Relaxed structures from a DFT study of Pb on Rh's site at the coherent twin boundary on (111) in Rh (Fm-3m)

They can include metastable forms and reference structures, such as a clean host or a free molecule. Learned potentials proposed many of the starting structures, and made any amorphous part.

A guest at one site (PbRh191), relaxed in r2SCAN:
192
Lattice="8.0634 -4.6554 0 0 9.3109 0 0 0 35.1183" pbc="T T T"
Rh 4.032 -2.328 -0.002
Rh 6.69 -2.277 -0.002
Pb 0 0 -0.002
Rh 2.747 0 -0.002
Rh 5.376 0 -0.002
Rh 4.032 2.328 -0.002
Rh 6.69 2.277 -0.002
Rh 1.373 2.379 -0.002
Rh 0 4.655 -0.002
Rh 2.688 4.655 -0.002
Rh 5.317 4.655 -0.002
Rh 1.373 6.932 -0.002
Rh 5.38 -3.106 2.201
Rh 4.039 -0.781 2.207
Rh 6.721 -0.767 2.207
Rh 2.683 1.549 2.201
Rh 5.368 1.548 2.207
Rh 1.343 3.888 2.207
Rh 4.025 3.874 2.207
Rh 0 6.212 2.201
Rh 2.696 6.204 2.207
Rh 1.377 -0.795 2.263
Rh 0 1.59 2.263
Rh 6.686 3.86 2.263
Rh 6.718 -3.879 4.415
Rh 2.7 -1.559 4.426
Rh 5.381 -1.552 4.404
Rh 1.345 0.777 4.415
Rh 4.029 0.771 4.404
Rh 6.717 0.781 4.404
Rh 0 3.118 4.426
Rh 2.682 3.103 4.404
Rh 5.363 3.096 4.426
Rh 1.346 5.436 4.404
Rh 4.035 5.427 4.404
Rh 0 7.757 4.415
Rh 4.032 -2.328 6.59
Rh 6.718 -2.327 6.598
Rh 0 0 6.595
Rh 2.689 0.001 6.598
Rh 5.376 0 6.593
Rh 1.345 2.328 6.598
Rh 4.031 2.327 6.59
Rh 6.72 2.326 6.598
Rh 0 4.656 6.59
Rh 2.688 4.655 6.593
Rh 5.375 4.656 6.598
Rh 1.344 6.982 6.598
Rh 5.377 -3.104 8.79
Rh 1.344 -0.776 8.791
Rh 4.033 -0.776 8.792
Rh 6.72 -0.775 8.792
Rh 0 1.552 8.791
Rh 2.687 1.551 8.79
Rh 5.375 1.551 8.792
Rh 1.344 3.881 8.792
Rh 4.031 3.879 8.792
Rh 6.719 3.879 8.791
Rh 0 6.209 8.79
Rh 2.689 6.207 8.792
Rh 4.032 -2.328 10.988
Rh 6.72 -2.327 10.989
Rh 0 0 10.987
Rh 2.688 -0.001 10.989
Rh 5.376 0 10.987
Rh 1.344 2.328 10.989
Rh 4.031 2.328 10.988
Rh 6.719 2.328 10.989
Rh 0 4.656 10.988
Rh 2.688 4.655 10.987
Rh 5.375 4.655 10.989
Rh 1.345 6.983 10.989
Rh 6.719 -3.879 13.172
Rh 2.688 -1.552 13.172
Rh 5.376 -1.552 13.172
Rh 1.344 0.776 13.172
Rh 4.032 0.776 13.172
Rh 6.719 0.776 13.172
Rh 0 3.104 13.172
Rh 2.688 3.104 13.172
Rh 5.376 3.104 13.172
Rh 1.344 5.431 13.172
Rh 4.032 5.431 13.172
Rh 0 7.759 13.172
Rh 5.376 -3.104 15.365
Rh 1.344 -0.776 15.365
Rh 4.032 -0.776 15.365
Rh 6.72 -0.776 15.365
Rh 0 1.552 15.365
Rh 2.687 1.552 15.365
Rh 5.375 1.552 15.365
Rh 1.344 3.88 15.365
Rh 4.032 3.879 15.365
Rh 6.719 3.879 15.365
Rh 0 6.208 15.365
Rh 2.688 6.207 15.365
Rh 4.032 -2.328 17.557
Rh 6.72 -2.328 17.557
Rh 0 0 17.557
Rh 2.688 0 17.557
Rh 5.376 0 17.557
Rh 1.344 2.328 17.557
Rh 4.032 2.328 17.557
Rh 6.72 2.328 17.557
Rh 0 4.655 17.557
Rh 2.688 4.655 17.557
Rh 5.376 4.655 17.557
Rh 1.344 6.983 17.557
Rh 6.719 -3.879 19.749
Rh 2.687 -1.552 19.749
Rh 5.375 -1.552 19.749
Rh 1.344 0.776 19.749
Rh 4.032 0.776 19.749
Rh 6.72 0.776 19.749
Rh 0 3.103 19.749
Rh 2.688 3.103 19.749
Rh 5.376 3.104 19.749
Rh 1.344 5.431 19.749
Rh 4.032 5.432 19.749
Rh 0 7.759 19.749
Rh 5.376 -3.104 21.942
Rh 1.344 -0.776 21.942
Rh 4.032 -0.776 21.942
Rh 6.719 -0.776 21.942
Rh 0 1.552 21.942
Rh 2.688 1.552 21.942
Rh 5.376 1.552 21.942
Rh 1.344 3.88 21.942
Rh 4.032 3.879 21.942
Rh 6.719 3.879 21.942
Rh 0 6.207 21.942
Rh 2.688 6.207 21.942
Rh 4.031 -2.328 24.126
Rh 6.719 -2.328 24.125
Rh 0 0 24.126
Rh 2.688 0.001 24.125
Rh 5.376 0 24.127
Rh 1.345 2.328 24.125
Rh 4.032 2.328 24.126
Rh 6.72 2.327 24.125
Rh 0 4.655 24.126
Rh 2.688 4.655 24.127
Rh 5.375 4.656 24.125
Rh 1.344 6.983 24.125
Rh 6.719 -3.879 26.322
Rh 2.687 -1.551 26.324
Rh 5.375 -1.551 26.322
Rh 1.344 0.776 26.322
Rh 4.033 0.776 26.322
Rh 6.72 0.775 26.322
Rh 0 3.102 26.324
Rh 2.689 3.104 26.322
Rh 5.377 3.104 26.324
Rh 1.344 5.43 26.322
Rh 4.031 5.432 26.322
Rh 0 7.759 26.322
Rh 4.031 -2.327 28.523
Rh 6.72 -2.326 28.516
Rh 0 0 28.519
Rh 2.689 -0.001 28.516
Rh 5.376 0 28.521
Rh 1.344 2.329 28.516
Rh 4.032 2.328 28.523
Rh 6.718 2.327 28.516
Rh 0 4.655 28.523
Rh 2.688 4.655 28.521
Rh 5.375 4.655 28.516
Rh 1.345 6.983 28.516
Rh 5.363 -3.096 30.688
Rh 1.345 -0.777 30.699
Rh 4.029 -0.771 30.71
Rh 6.717 -0.781 30.71
Rh 0 1.554 30.699
Rh 2.7 1.559 30.688
Rh 5.381 1.552 30.71
Rh 1.346 3.875 30.71
Rh 4.035 3.884 30.71
Rh 6.718 3.879 30.699
Rh 0 6.193 30.688
Rh 2.682 6.208 30.71
Rh 6.686 -3.86 32.851
Rh 2.683 -1.549 32.913
Rh 5.368 -1.548 32.907
Rh 1.377 0.795 32.851
Rh 4.039 0.781 32.907
Rh 6.721 0.767 32.907
Rh 0 3.098 32.913
Rh 2.696 3.107 32.907
Rh 5.38 3.106 32.913
Rh 1.343 5.423 32.907
Rh 4.025 5.437 32.907
Rh 0 7.721 32.851
